Relaxed surfaces of Ba5Ag6C32 (P-3m1)

Miller indices refer to the conventional cell with roughly a = 4.9 Å, c = 29.8 Å. A slab's termination, or an adsorbate's site, needn't be the most stable one. Unless it was free, the lattice is the bulk crystal's, which may come from another functional.

A (0001) slab (6 Ag, 5 Ba and 32 C atoms), relaxed in r2SCAN+rVV10:
43
Lattice="4.9354 0 0 -2.4677 4.2742 0 0 0 42.2213" pbc="T T F"
C 0 0 7.926
C 2.468 0 7.896
C 0 1.425 7.895
C 2.468 1.425 7.928
C -1.233 2.137 7.896
C 1.233 2.137 7.896
C -1.234 3.562 7.895
C 1.234 3.562 7.895
Ba 0 2.849 10.665
Ag 0 0 12.576
Ag 2.468 1.425 13.22
Ag 0 2.849 13.862
Ba 0 0 15.798
C 1.235 0.713 18.496
C 3.7 0.713 18.496
C 0 1.426 18.497
C 2.468 1.425 18.517
C 0 2.849 18.521
C 2.468 2.848 18.496
C -1.232 3.561 18.497
C 1.232 3.561 18.497
Ba 0 0 21.111
C 1.235 0.713 23.724
C 3.7 0.713 23.724
C 0 1.426 23.726
C 2.468 1.425 23.7
C 0 2.849 23.705
C 2.468 2.848 23.724
C -1.232 3.561 23.726
C 1.232 3.561 23.726
Ba 0 0 26.423
Ag 2.468 1.425 28.359
Ag 0 2.849 29.002
Ag 0 0 29.645
Ba 2.468 1.425 31.556
C 0 0 34.295
C 2.468 0 34.325
C 1.234 0.713 34.326
C 3.701 0.713 34.326
C -1.234 2.137 34.325
C 1.234 2.137 34.325
C 0 2.849 34.293
C 2.468 2.849 34.326

A (11-20) slab (30 Ag, 25 Ba and 160 C atoms), relaxed in r2SCAN+rVV10 with the first 59 atoms held:
215
Lattice="8.5483 0 0 0 29.7149 0 0 0 28.1391" pbc="T T F"
C 0.713 2.615 12.837
C 3.561 2.616 12.834
C 4.988 2.615 12.834
C 7.835 2.616 12.837
C 0.713 13.211 12.836
C 2.137 13.209 12.836
C 4.987 13.211 12.835
C 6.411 13.209 12.835
C 2.137 16.506 12.835
C 3.562 16.504 12.835
C 6.411 16.506 12.836
C 7.836 16.504 12.836
C 0.713 27.099 12.837
C 3.561 27.1 12.834
C 4.987 27.099 12.834
C 7.835 27.1 12.837
Ba 4.274 0 14.07
C 1.425 2.593 14.07
C 2.847 2.615 14.07
C 5.701 2.616 14.07
C 7.124 2.595 14.07
Ba 4.274 5.32 14.07
Ag 1.425 7.255 14.07
Ag 7.124 7.896 14.07
Ag 4.274 8.537 14.07
Ba 1.425 10.459 14.07
C 0 13.209 14.07
C 2.849 13.211 14.07
C 4.274 13.179 14.07
C 7.124 13.179 14.07
C 0 16.506 14.07
C 1.425 16.536 14.07
C 4.274 16.536 14.07
C 5.699 16.504 14.07
Ba 7.124 19.256 14.07
Ag 4.274 21.177 14.07
Ag 1.425 21.819 14.07
Ag 7.124 22.46 14.07
Ba 4.274 24.395 14.07
C 1.425 27.12 14.07
C 2.848 27.099 14.07
C 5.701 27.1 14.07
C 7.124 27.122 14.07
C 0.713 2.615 15.302
C 3.561 2.616 15.305
C 4.988 2.615 15.305
C 7.835 2.616 15.302
C 0.713 13.211 15.303
C 2.137 13.209 15.303
C 4.987 13.211 15.304
C 6.411 13.209 15.304
C 2.137 16.506 15.304
C 3.562 16.504 15.304
C 6.411 16.506 15.303
C 7.836 16.504 15.303
C 0.713 27.099 15.302
C 3.561 27.1 15.305
C 4.987 27.099 15.305
C 7.835 27.1 15.302
C 0.617 2.445 8.023
C 7.933 2.442 8.021
C 0.616 27.273 8.021
C 7.932 27.27 8.023
Ba 1.312 10.371 8.137
Ba 7.236 19.343 8.137
C 5.092 11.848 8.299
C 6.329 11.86 8.273
C 2.22 17.855 8.273
C 3.457 17.867 8.299
Ba 4.274 0 8.428
Ba 4.303 4.564 8.477
Ba 4.246 25.151 8.477
C 2.896 2.374 9.093
C 5.656 2.357 9.096
C 7.035 2.44 9.116
C 1.516 2.451 9.115
C 1.513 27.275 9.116
C 5.652 27.34 9.093
C 7.032 27.264 9.115
C 2.892 27.358 9.096
C 0.04 12.377 9.244
C 8.509 17.338 9.244
C 2.807 12.276 9.268
C 4.182 12.354 9.268
C 7.216 12.408 9.255
C 1.333 17.307 9.255
C 4.367 17.36 9.268
C 5.741 17.439 9.268
Ag 1.477 7.348 9.429
Ag 7.17 7.564 9.392
Ag 4.289 7.701 9.381
Ag 4.259 22.014 9.381
Ag 1.378 22.151 9.392
Ag 7.072 22.366 9.429
C 0.713 2.53 10.345
C 7.837 2.526 10.346
C 0.712 27.189 10.346
C 7.835 27.185 10.345
C 3.556 2.405 10.353
C 4.994 2.396 10.354
C 0.706 12.799 10.411
C 2.145 12.764 10.416
C 4.983 12.89 10.386
C 6.412 12.9 10.385
C 2.137 16.815 10.385
C 3.565 16.825 10.386
C 7.842 16.916 10.411
C 6.403 16.951 10.416
C 3.554 27.319 10.354
C 4.992 27.31 10.353
Ba 5.644 10.18 11.141
Ba 2.904 19.535 11.141
C 2.851 2.515 11.6
C 5.698 2.506 11.6
C 1.432 2.569 11.597
C 7.117 2.565 11.596
Ba 0.03 5.297 11.569
C -0.001 13.08 11.608
C 2.851 13.063 11.61
C 4.274 13.107 11.604
C 7.124 13.117 11.602
C 0.001 16.635 11.608
C 1.425 16.598 11.602
C 4.275 16.607 11.604
C 5.697 16.652 11.61
Ba 8.518 24.418 11.569
C 1.432 27.15 11.596
C 7.116 27.146 11.597
C 2.85 27.209 11.6
C 5.697 27.2 11.6
Ag 5.688 7.032 11.734
Ag 0.075 8.522 11.655
Ag 8.473 21.193 11.655
Ag 2.861 22.683 11.734
Ba 0 0 11.786
Ag 2.875 7.836 11.768
Ag 5.674 21.879 11.768
Ba 0 0 16.353
Ag 5.688 7.032 16.405
Ag 2.875 7.836 16.371
Ag 5.674 21.879 16.371
Ag 2.861 22.683 16.405
C 2.851 2.515 16.539
C 5.698 2.506 16.539
C 1.432 2.569 16.542
C 7.117 2.565 16.543
Ag 0.075 8.522 16.484
C -0.001 13.08 16.531
C 2.851 13.063 16.529
C 4.274 13.107 16.535
C 7.124 13.117 16.537
C 0.001 16.635 16.531
C 1.425 16.598 16.537
C 4.275 16.607 16.535
C 5.697 16.652 16.529
Ag 8.473 21.193 16.484
C 1.432 27.15 16.543
C 7.116 27.146 16.542
C 2.85 27.209 16.539
C 5.697 27.2 16.539
Ba 0.03 5.297 16.57
Ba 8.518 24.418 16.57
Ba 5.644 10.18 16.998
Ba 2.904 19.535 16.998
C 0.706 12.799 17.728
C 2.145 12.764 17.723
C 7.842 16.916 17.728
C 6.403 16.951 17.723
C 3.556 2.405 17.786
C 4.994 2.396 17.785
C 0.713 2.53 17.794
C 7.837 2.526 17.793
C 4.983 12.89 17.753
C 6.412 12.9 17.754
C 2.137 16.815 17.754
C 3.565 16.825 17.753
C 0.712 27.189 17.793
C 7.835 27.185 17.794
C 3.554 27.319 17.785
C 4.992 27.31 17.786
Ag 1.477 7.348 18.71
Ag 7.17 7.564 18.747
Ag 1.378 22.151 18.747
Ag 7.072 22.366 18.71
Ag 4.289 7.701 18.758
Ag 4.259 22.014 18.758
C 2.807 12.276 18.871
C 0.04 12.377 18.895
C 4.182 12.354 18.871
C 7.216 12.408 18.884
C 1.333 17.307 18.884
C 8.509 17.338 18.895
C 4.367 17.36 18.871
C 5.741 17.439 18.871
C 2.896 2.374 19.046
C 5.656 2.357 19.043
C 7.035 2.44 19.023
C 1.516 2.451 19.024
C 1.513 27.275 19.023
C 5.652 27.34 19.046
C 7.032 27.264 19.024
C 2.892 27.358 19.043
Ba 4.274 0 19.711
Ba 4.303 4.564 19.663
Ba 4.246 25.151 19.663
C 5.092 11.848 19.84
C 3.457 17.867 19.84
C 6.329 11.86 19.866
C 2.22 17.855 19.866
Ba 1.312 10.371 20.002
Ba 7.236 19.343 20.002
C 0.617 2.445 20.116
C 7.933 2.442 20.118
C 0.616 27.273 20.118
C 7.932 27.27 20.116

A (10-10) slab (18 Ag, 15 Ba and 96 C atoms), relaxed in r2SCAN+rVV10 with the first 47 atoms held:
129
Lattice="4.9354 0 0 0 29.7149 0 0 0 30.0472" pbc="T T F"
C 1.234 13.209 12.887
C 3.701 13.209 12.887
C 1.234 16.506 12.886
C 3.702 16.506 12.886
C 0 2.616 13.597
C 2.468 2.593 13.599
Ag 2.468 7.255 13.599
Ba 2.468 10.459 13.599
C 0 16.504 13.599
C 2.468 16.536 13.599
Ag 2.468 21.819 13.599
C 0 27.1 13.597
C 2.468 27.12 13.599
C 1.236 2.615 14.31
C 3.7 2.615 14.31
C 1.234 13.211 14.311
C 3.701 13.211 14.311
C 1.235 27.099 14.31
C 3.7 27.099 14.31
Ba 0 0 15.024
Ba 0 5.32 15.024
Ag 0 8.537 15.024
C 0 13.179 15.024
C 2.468 13.209 15.023
C 0 16.536 15.024
C 2.468 16.506 15.024
Ag 0 21.177 15.024
Ba 0 24.395 15.024
C 1.235 2.616 15.737
C 3.7 2.616 15.737
C 1.234 16.504 15.736
C 3.701 16.504 15.736
C 1.236 27.1 15.737
C 3.7 27.1 15.737
C 2.468 2.595 16.448
Ag 2.468 7.896 16.448
C 0 13.211 16.449
C 2.468 13.179 16.448
Ba 2.468 19.256 16.448
Ag 2.468 22.46 16.448
C 2.468 27.122 16.448
C 0 2.615 16.45
C 0 27.099 16.45
C 1.234 13.209 17.161
C 3.702 13.209 17.161
C 1.234 16.506 17.161
C 3.701 16.506 17.161
Ba 2.468 29.414 7.948
Ba 0 8.82 8.235
C 0 11.242 8.363
C 2.468 11.019 8.462
Ba 2.468 24.856 8.603
Ba 2.468 4.246 8.711
C 1.24 11.584 8.965
C 3.695 11.584 8.965
C 0 1.879 9.327
C 0 27.17 9.268
C 2.468 27.239 9.327
C 2.468 1.826 9.394
Ag 0 22.663 9.715
Ba 0 19.253 9.941
C 1.222 27.22 10.016
C 3.714 27.22 10.016
C 1.221 1.95 10.073
C 3.714 1.95 10.073
Ag 0 6.17 10.161
C 1.239 12.359 10.186
C 3.696 12.359 10.186
C 0 12.668 10.816
C 2.468 12.66 10.831
C 0 16.942 10.783
C 2.468 17.159 10.809
Ag 2.468 7.203 10.864
Ag 2.468 22.113 10.865
C 1.228 2.236 11.495
C 3.707 2.236 11.495
C 1.237 16.794 11.465
C 3.698 16.794 11.465
C 1.229 27.196 11.466
C 3.707 27.196 11.466
C 0 2.386 12.186
C 2.468 2.383 12.18
C 0 13.082 12.185
C 2.468 13.106 12.185
C 0 27.166 12.17
C 2.468 27.169 12.166
Ag 0 7.841 12.335
Ag 0 21.937 12.344
Ag 0 7.778 17.703
Ag 0 21.874 17.712
C 0 2.549 17.877
C 2.468 2.545 17.881
C 0 16.633 17.862
C 2.468 16.608 17.862
C 0 27.329 17.861
C 2.468 27.332 17.867
C 1.229 2.519 18.582
C 3.707 2.519 18.582
C 1.237 12.921 18.582
C 3.698 12.921 18.582
C 1.228 27.479 18.552
C 3.707 27.479 18.552
Ag 2.468 7.602 19.182
C 2.468 12.556 19.239
C 0 17.047 19.231
C 2.468 17.055 19.216
Ag 2.468 22.511 19.184
C 0 12.773 19.265
C 1.239 17.355 19.861
C 3.696 17.355 19.861
Ag 0 23.545 19.886
C 1.222 2.495 20.031
C 3.714 2.495 20.031
C 1.221 27.765 19.974
C 3.714 27.765 19.974
Ba 0 10.462 20.107
Ag 0 7.052 20.332
C 2.468 2.476 20.72
C 0 27.836 20.72
C 2.468 27.889 20.653
C 0 2.545 20.779
C 1.24 18.131 21.083
C 3.695 18.131 21.083
Ba 2.468 25.469 21.336
Ba 2.468 4.859 21.444
C 2.468 18.696 21.585
C 0 18.473 21.684
Ba 0 20.895 21.812
Ba 2.468 0.301 22.1

A (10-10) slab (30 Ag, 25 Ba and 160 C atoms), relaxed in r2SCAN+rVV10 with the first 47 atoms held:
215
Lattice="4.9354 0 0 0 29.7149 0 0 0 38.5956" pbc="T T F"
C 1.234 13.209 17.161
C 3.702 13.209 17.161
C 1.234 16.506 17.161
C 3.701 16.506 17.161
C 0 2.593 17.873
C 2.468 2.616 17.871
Ag 0 7.255 17.873
Ba 0 10.459 17.873
C 0 16.536 17.873
C 2.468 16.504 17.873
Ag 0 21.819 17.873
C 0 27.12 17.873
C 2.468 27.1 17.871
C 1.232 2.615 18.584
C 3.703 2.615 18.584
C 1.234 13.211 18.585
C 3.702 13.211 18.585
C 1.232 27.099 18.584
C 3.703 27.099 18.584
Ba 2.468 0 19.298
Ba 2.468 5.32 19.298
Ag 2.468 8.537 19.298
C 0 13.209 19.297
C 2.468 13.179 19.298
C 0 16.506 19.298
C 2.468 16.536 19.298
Ag 2.468 21.177 19.298
Ba 2.468 24.395 19.298
C 1.232 2.616 20.011
C 3.703 2.616 20.011
C 1.234 16.504 20.01
C 3.702 16.504 20.01
C 1.232 27.1 20.011
C 3.703 27.1 20.011
C 0 2.595 20.723
C 2.468 2.615 20.724
Ag 0 7.896 20.723
C 0 13.179 20.723
C 2.468 13.211 20.723
Ba 0 19.256 20.723
Ag 0 22.46 20.723
C 0 27.122 20.723
C 2.468 27.099 20.724
C 1.234 13.209 21.435
C 3.701 13.209 21.435
C 1.234 16.506 21.435
C 3.702 16.506 21.435
Ba 2.468 28.502 7.834
Ba 2.468 24.074 8.53
Ba 0 7.824 8.774
C 2.468 10.176 9.104
C 0 10.283 9.073
Ba 0 19.334 9.114
C 0 26.326 9.327
C 1.245 10.851 9.433
C 3.691 10.851 9.433
C 2.468 26.421 9.375
C 0 0.569 9.537
C 2.468 0.58 9.61
Ba 2.468 3.261 9.589
C 1.222 26.529 10.052
C 3.714 26.529 10.052
Ag 0 22.329 10.151
C 1.219 0.75 10.268
C 3.716 0.75 10.268
C 1.24 11.987 10.349
C 3.695 11.987 10.349
Ag 0 5.243 10.881
C 0 12.39 10.926
C 2.468 12.445 10.906
Ag 2.468 21.189 10.974
C 2.468 18.905 11.378
Ag 2.468 6.298 11.491
C 0 18.969 11.524
C 1.227 26.821 11.474
C 3.708 26.821 11.474
C 1.226 1.257 11.633
C 3.71 1.257 11.633
C 1.247 18.43 11.946
C 3.688 18.43 11.946
Ba 2.468 9.872 12.058
C 0 12.977 12.227
C 2.468 13.008 12.222
C 2.468 26.899 12.174
C 0 26.976 12.172
C 2.468 1.53 12.281
C 0 1.552 12.286
Ag 0 7.56 12.41
Ag 0 20.938 12.63
Ba 0 24.228 12.837
C 1.233 13.147 12.916
C 3.702 13.147 12.916
C 1.241 17.541 13.083
C 3.694 17.541 13.083
C 2.468 2.035 13.624
C 0 2.087 13.612
C 0 27.031 13.603
C 2.468 26.989 13.6
C 0 17.223 13.705
C 2.468 17.179 13.698
Ag 2.468 21.977 13.696
Ag 2.468 7.308 14.033
C 1.238 2.266 14.303
C 3.697 2.266 14.303
C 1.234 13.282 14.33
C 3.701 13.282 14.33
C 1.236 26.976 14.315
C 3.699 26.976 14.315
Ba 0 5.053 14.56
C 0 13.28 15.033
C 2.468 13.283 15.035
C 2.468 16.683 15.038
C 0 16.753 15.049
Ag 0 8.314 15.147
Ag 0 21.875 15.181
Ba 0 29.569 15.344
C 1.236 2.518 15.725
C 3.699 2.518 15.725
C 1.233 16.591 15.742
C 3.702 16.591 15.742
C 1.234 26.962 15.74
C 3.701 26.962 15.74
Ba 2.468 19.443 15.946
C 2.468 2.541 16.44
C 0 2.58 16.439
C 2.468 27.059 16.444
C 0 13.246 16.452
C 2.468 13.226 16.453
Ag 2.468 22.564 16.483
C 0 26.969 16.454
Ag 2.468 7.974 16.63
Ag 2.468 21.74 21.966
C 0 2.746 22.142
Ag 2.468 7.151 22.113
C 0 16.469 22.143
C 2.468 16.489 22.143
C 2.468 2.656 22.152
C 0 27.135 22.157
C 2.468 27.174 22.156
Ba 2.468 10.272 22.65
C 1.234 2.753 22.855
C 3.701 2.753 22.855
C 1.233 13.123 22.853
C 3.702 13.123 22.853
C 1.236 27.197 22.871
C 3.699 27.197 22.871
Ba 0 0.146 23.252
Ag 0 7.839 23.415
Ag 0 21.401 23.448
C 0 12.961 23.547
C 2.468 13.031 23.558
C 0 16.435 23.563
C 2.468 16.432 23.56
Ba 0 24.662 24.035
C 1.236 2.738 24.28
C 3.699 2.738 24.28
C 1.234 16.433 24.266
C 3.701 16.433 24.266
C 1.238 27.449 24.292
C 3.697 27.449 24.292
Ag 2.468 22.406 24.563
Ag 2.468 7.738 24.9
C 0 12.492 24.89
C 2.468 12.536 24.897
C 0 2.684 24.993
C 2.468 2.725 24.996
C 0 27.628 24.983
C 2.468 27.68 24.971
C 1.241 12.174 25.513
C 3.694 12.174 25.513
C 1.233 16.567 25.68
C 3.702 16.567 25.68
Ba 0 5.487 25.759
Ag 0 8.777 25.966
Ag 0 22.155 26.185
C 0 28.163 26.309
C 2.468 28.185 26.315
C 0 2.739 26.424
C 2.468 2.816 26.422
C 0 16.738 26.369
C 2.468 16.707 26.374
Ba 2.468 19.843 26.537
C 1.247 11.285 26.649
C 3.688 11.285 26.649
C 1.226 28.457 26.963
C 3.71 28.457 26.963
C 1.227 2.894 27.122
C 3.708 2.894 27.122
C 0 10.746 27.071
Ag 2.468 23.417 27.105
C 2.468 10.81 27.218
Ag 2.468 8.526 27.621
C 0 17.325 27.67
C 2.468 17.27 27.689
Ag 0 24.472 27.715
C 1.24 17.728 28.247
C 3.695 17.728 28.247
C 1.219 28.964 28.327
C 3.716 28.964 28.327
Ag 0 7.386 28.445
C 1.222 3.186 28.543
C 3.714 3.186 28.543
Ba 2.468 26.453 29.006
C 2.468 29.135 28.986
C 0 29.146 29.058
C 2.468 3.294 29.22
C 1.245 18.864 29.162
C 3.691 18.864 29.162
C 0 3.389 29.268
Ba 0 10.381 29.481
C 0 19.432 29.523
C 2.468 19.539 29.492
Ba 0 21.891 29.822
Ba 2.468 5.641 30.065
Ba 2.468 1.213 30.762

A (10-17) slab (24 Ag, 20 Ba and 128 C atoms), relaxed in r2SCAN+rVV10 with the first 67 atoms held:
172
Lattice="4.9354 0 0 2.4677 42.1679 0 0 0 28.0307" pbc="T T F"
Ag 4.935 7.288 11.682
Ba 4.935 3.46 11.871
C 2.468 41.69 11.95
C 4.935 41.669 11.929
C 2.468 21.757 12.098
C 4.935 21.77 12.113
C 3.701 36.82 12.1
C 6.17 36.82 12.1
Ag 2.468 5.825 12.231
Ba 2.468 17.907 12.265
Ag 2.468 29.988 12.298
C 4.935 14.044 12.416
C 2.468 14.056 12.431
C 3.702 41.162 12.429
C 6.169 41.162 12.429
C 2.468 36.313 12.6
C 4.935 36.291 12.579
Ba 4.935 32.353 12.658
Ag 4.935 28.525 12.847
C 1.235 13.537 12.918
C 3.7 13.537 12.918
Ba 4.935 24.689 13.028
C 4.935 20.745 13.1
C 2.468 20.763 13.115
Ag 2.468 27.063 13.396
C 3.702 40.153 13.434
C 6.169 40.153 13.434
C 1.232 20.256 13.617
C 3.703 20.256 13.617
C 2.468 35.281 13.583
C 4.935 35.303 13.606
C 1.236 12.525 13.924
C 3.7 12.525 13.924
C 4.935 39.646 13.935
C 2.468 39.668 13.958
Ag 4.935 5.718 14.145
C 3.702 34.796 14.107
C 6.169 34.796 14.107
C 2.468 12.036 14.441
C 4.935 12.018 14.426
Ba 2.468 8.092 14.513
C 1.232 19.244 14.623
C 3.703 19.244 14.623
Ag 2.468 4.256 14.694
Ba 2.468 0.428 14.883
C 2.468 38.636 14.941
C 4.935 38.657 14.962
C 2.468 18.737 15.125
C 4.935 18.725 15.11
C 3.702 33.787 15.112
C 6.169 33.787 15.112
Ag 4.935 2.793 15.243
Ba 4.935 14.874 15.276
Ag 4.935 26.956 15.31
C 2.468 11.011 15.428
C 4.935 11.024 15.443
C 3.701 38.129 15.441
C 6.17 38.129 15.441
C 2.468 33.259 15.591
C 4.935 33.28 15.612
Ba 2.468 29.321 15.67
C 1.232 10.504 15.93
C 3.703 10.504 15.93
Ag 2.468 25.493 15.859
Ba 2.468 21.656 16.039
C 2.468 17.712 16.112
C 4.935 17.73 16.127
Ba 1.402 6.11 8.407
Ag 4.822 11.559 8.434
Ba 4.934 21.565 8.355
Ba 2.384 13.91 8.69
C 1.232 19.26 8.749
C 3.7 19.26 8.748
C 4.49 4.164 8.923
C 3.06 4.181 8.998
C 2.466 18.587 8.97
C 4.933 18.582 8.996
C 3.704 39.777 9.02
C 6.166 39.777 9.02
Ag 2.344 10.429 9.104
C 3.698 25.739 9.068
C 6.172 25.739 9.068
C 4.923 2.803 9.232
Ba 2.468 28.084 9.248
Ag 4.779 8.886 9.349
C 2.573 2.853 9.351
C 2.468 25.095 9.409
C 4.935 25.122 9.403
C 2.466 17.228 9.526
Ag 4.936 32.862 9.51
C 2.468 39.31 9.486
C 4.935 39.303 9.493
C 3.738 2.064 9.581
C 1.275 2.249 9.58
C 4.933 17.258 9.605
Ba 2.468 35.278 9.727
C 1.231 16.637 9.94
C 3.701 16.634 9.937
C 2.468 23.881 10.206
C 4.935 23.893 10.199
Ag 2.468 31.759 10.185
C 3.723 0.962 10.425
C 1.258 1.059 10.427
Ag 4.936 30.147 10.518
C 4.935 38.284 10.542
C 3.699 23.322 10.64
C 6.172 23.322 10.64
C 2.468 38.301 10.552
C 0.029 0.49 10.917
C 2.475 0.504 10.931
C 1.232 15.537 10.877
C 3.701 15.531 10.871
Ag 2.438 8.399 10.956
C 3.702 37.813 11.067
C 6.168 37.813 11.067
C 2.467 15.039 11.389
C 4.934 15.052 11.398
Ba 4.903 11.011 11.635
C 3.701 22.255 11.594
C 6.17 22.255 11.594
Ag 4.935 24.325 16.539
C 3.69 37.137 16.461
C 6.181 37.137 16.462
C 1.234 17.234 16.643
C 3.701 17.234 16.643
C 2.468 32.29 16.629
C 4.935 32.274 16.615
C 1.231 9.442 16.889
C 3.704 9.442 16.889
Ag 2.469 2.64 17.02
C 2.468 36.61 17.004
C 4.936 36.682 16.957
C 3.702 31.789 17.13
C 6.169 31.789 17.13
C 2.468 8.877 17.338
C 4.935 8.887 17.329
Ag 4.937 1.024 17.352
C 1.235 16.139 17.587
C 3.7 16.139 17.587
Ba 2.47 39.677 17.806
C 2.468 15.519 17.925
C 4.936 35.707 17.937
C 4.935 15.55 18.006
Ag 4.937 42.091 18.04
C 4.935 7.688 18.147
C 3.702 30.711 18.068
C 6.169 30.711 18.068
C 2.468 35.574 18.054
C 2.468 7.66 18.151
Ag 2.468 23.904 18.184
Ba 4.938 4.703 18.299
C 4.935 30.118 18.447
C 1.23 7.047 18.496
C 3.705 7.046 18.495
C 2.468 14.198 18.542
Ag 4.936 22.313 18.456
C 2.468 30.134 18.495
C 3.743 35.124 18.496
C 6.128 35.124 18.496
C 4.935 14.193 18.569
C 1.234 13.521 18.792
C 3.701 13.521 18.792
Ba 4.936 18.814 18.869
Ba 2.468 11.213 19.172
Ag 2.468 21.225 19.206
C 2.468 28.854 19.188
C 4.935 28.864 19.167
C 4.304 34.166 19.412
C 5.57 34.167 19.414
C 3.703 28.205 19.478
C 6.168 28.205 19.478
Ba 4.935 25.859 19.675

A (11-21) slab (30 Ag, 25 Ba and 160 C atoms), relaxed in r2SCAN+rVV10 with the first 103 atoms held:
215
Lattice="8.5483 0 0 4.2742 29.8171 0 0 0 30.2834" pbc="T T F"
C 2.137 12.653 12.546
C 4.987 12.655 12.546
C 6.411 12.653 12.546
C 9.261 12.655 12.546
C 5.699 26.618 12.468
C 7.122 26.597 12.466
C 9.975 26.599 12.466
C 11.398 26.621 12.468
Ba 8.548 29.204 12.682
C 3.562 15.937 12.818
C 6.411 15.939 12.819
C 7.836 15.937 12.819
C 10.686 15.939 12.819
C 1.425 1.971 12.897
C 2.847 1.993 12.899
C 5.701 1.994 12.899
C 7.124 1.974 12.897
Ba 4.274 4.689 13.123
Ag 1.425 6.618 13.283
Ag 7.124 7.256 13.336
Ag 4.274 7.896 13.389
Ba 1.425 9.81 13.548
C 4.987 26.495 13.694
C 7.835 26.496 13.697
C 9.262 26.495 13.697
C 12.109 26.497 13.694
C 4.274 12.521 13.773
C 7.124 12.521 13.773
C 2.849 12.553 13.776
C 8.549 12.551 13.776
C 5.699 15.835 14.048
C 8.548 15.837 14.049
C 0.713 1.891 14.127
C 3.561 1.892 14.13
C 4.988 1.891 14.13
C 7.835 1.893 14.127
C 4.274 15.867 14.051
C 9.973 15.867 14.051
Ba 7.124 18.577 14.276
Ag 4.274 20.492 14.435
Ag 9.973 21.131 14.488
Ag 7.124 21.77 14.541
Ba 4.274 23.698 14.701
C 5.701 26.394 14.925
C 7.124 26.416 14.927
C 9.973 26.414 14.927
C 11.396 26.393 14.925
C 2.137 12.449 15.005
C 6.411 12.449 15.006
C 4.987 12.45 15.006
C 9.261 12.451 15.005
Ba 4.274 29 15.142
C 3.562 15.733 15.278
C 6.411 15.735 15.278
C 7.836 15.733 15.278
C 10.686 15.735 15.278
C 1.427 1.79 15.358
C 2.849 1.77 15.356
C 5.699 1.767 15.356
C 7.122 1.789 15.358
Ba 8.548 4.485 15.582
Ag 5.699 6.413 15.742
Ag 2.849 7.052 15.795
Ag 8.548 7.691 15.848
Ba 5.699 9.606 16.007
C 2.849 12.316 16.232
C 4.275 12.347 16.235
C 7.123 12.348 16.235
C 8.548 12.317 16.232
C 4.987 26.291 16.156
C 7.835 26.292 16.153
C 9.262 26.291 16.153
C 12.109 26.292 16.157
C 4.274 15.633 16.508
C 9.973 15.631 16.508
C 5.699 15.663 16.51
C 8.548 15.662 16.51
C 0.713 1.687 16.589
C 3.561 1.688 16.586
C 4.988 1.687 16.586
C 7.835 1.688 16.589
Ba 2.849 18.373 16.735
Ag 8.548 20.288 16.894
Ag 5.699 20.927 16.947
Ag 11.398 21.566 17
Ba 8.548 23.494 17.161
C 5.699 26.21 17.386
C 7.122 26.189 17.384
C 9.975 26.19 17.385
C 11.398 26.212 17.386
C 2.137 12.244 17.465
C 4.987 12.246 17.464
C 6.411 12.244 17.464
C 9.261 12.246 17.465
Ba 8.548 28.796 17.601
C 3.562 15.529 17.737
C 6.411 15.53 17.738
C 7.836 15.529 17.738
C 10.686 15.53 17.737
C 1.425 1.563 17.816
C 2.847 1.585 17.817
C 5.701 1.586 17.817
C 7.124 1.565 17.816
C 3.457 17.698 8.423
C 10.768 17.69 8.394
Ba 7.249 19.177 8.374
C 7.931 27.136 8.926
C 9.164 27.138 8.926
Ba 4.25 24.977 9.098
C 3.658 2.262 9.329
C 4.89 2.265 9.331
C 4.368 17.111 9.344
C 8.51 17.088 9.319
C 9.882 17.057 9.326
C 5.742 17.194 9.353
Ba 4.276 29.552 9.673
Ag 4.255 21.797 9.851
Ag 9.927 21.879 9.855
Ag 7.069 22.075 9.904
Ba 8.571 4.405 10.045
C 7.032 26.984 10.009
C 10.063 26.992 10.011
C 5.651 27.065 9.996
C 11.443 27.081 9.999
Ba 5.677 10.674 10.157
C 2.042 12.435 10.223
C 9.358 12.431 10.229
C 1.377 2.118 10.39
C 7.173 2.131 10.39
C 2.758 2.159 10.418
C 5.792 2.167 10.418
C 3.565 16.476 10.41
C 10.686 16.468 10.408
C 7.842 16.566 10.443
C 6.404 16.602 10.452
Ag 5.686 7.237 11.025
Ag 2.853 7.414 11.051
Ag 8.563 7.676 11.056
C 7.835 26.745 11.218
C 9.26 26.746 11.219
C 4.993 26.855 11.239
C 12.103 26.861 11.24
C 2.942 12.573 11.317
C 4.318 12.585 11.299
C 7.078 12.564 11.299
C 8.455 12.565 11.317
Ba 2.936 19.128 11.355
C 0.719 2.027 11.648
C 7.83 2.032 11.648
C 3.562 2.093 11.648
C 4.987 2.095 11.648
C 4.275 16.149 11.602
C 9.973 16.141 11.599
C 5.697 16.194 11.612
C 8.55 16.177 11.609
Ag 8.476 20.704 12.019
Ag 5.676 21.408 12.206
Ag 11.4 22.195 12.249
Ba 8.507 23.908 12.226
Ag 1.423 5.988 18.035
Ba 4.315 4.275 18.058
Ag 7.146 6.775 18.077
Ag 4.347 7.479 18.264
C 7.836 26.088 18.636
C 9.26 26.091 18.636
C 4.993 26.151 18.635
C 12.103 26.157 18.635
C 2.849 12.042 18.684
C 4.273 12.007 18.675
C 7.125 11.989 18.671
C 8.548 12.034 18.681
Ba 1.338 9.056 18.929
C 0.719 1.322 19.043
C 7.83 1.329 19.044
C 4.367 15.618 18.966
C 5.745 15.62 18.985
C 8.504 15.599 18.984
C 9.881 15.61 18.966
C 3.562 1.437 19.065
C 4.987 1.439 19.066
Ag 4.259 20.508 19.228
Ag 9.969 20.769 19.233
Ag 7.137 20.946 19.258
C 4.98 11.617 19.84
C 6.419 11.581 19.831
C 2.136 11.715 19.876
C 9.257 11.707 19.874
C 7.031 26.016 19.865
C 10.064 26.024 19.866
C 5.649 26.052 19.893
C 11.445 26.065 19.893
C 10.78 15.748 20.061
C 3.464 15.752 20.055
Ba 7.146 17.51 20.127
Ba 4.252 23.778 20.238
C 1.38 1.103 20.284
C 7.172 1.118 20.288
C 2.76 1.191 20.272
C 5.791 1.199 20.274
Ag 5.754 6.109 20.38
Ag 2.896 6.305 20.428
Ag 8.568 6.386 20.433
Ba 4.273 28.449 20.61
C 7.08 10.989 20.931
C 8.455 11.073 20.939
C 2.941 11.126 20.957
C 4.313 11.095 20.964
C 7.932 25.919 20.952
C 9.164 25.921 20.955
Ba 8.572 3.206 21.186
C 3.659 1.045 21.357
C 4.891 1.048 21.358
Ba 5.573 9.006 21.909
C 2.055 10.493 21.889
C 9.366 10.486 21.86
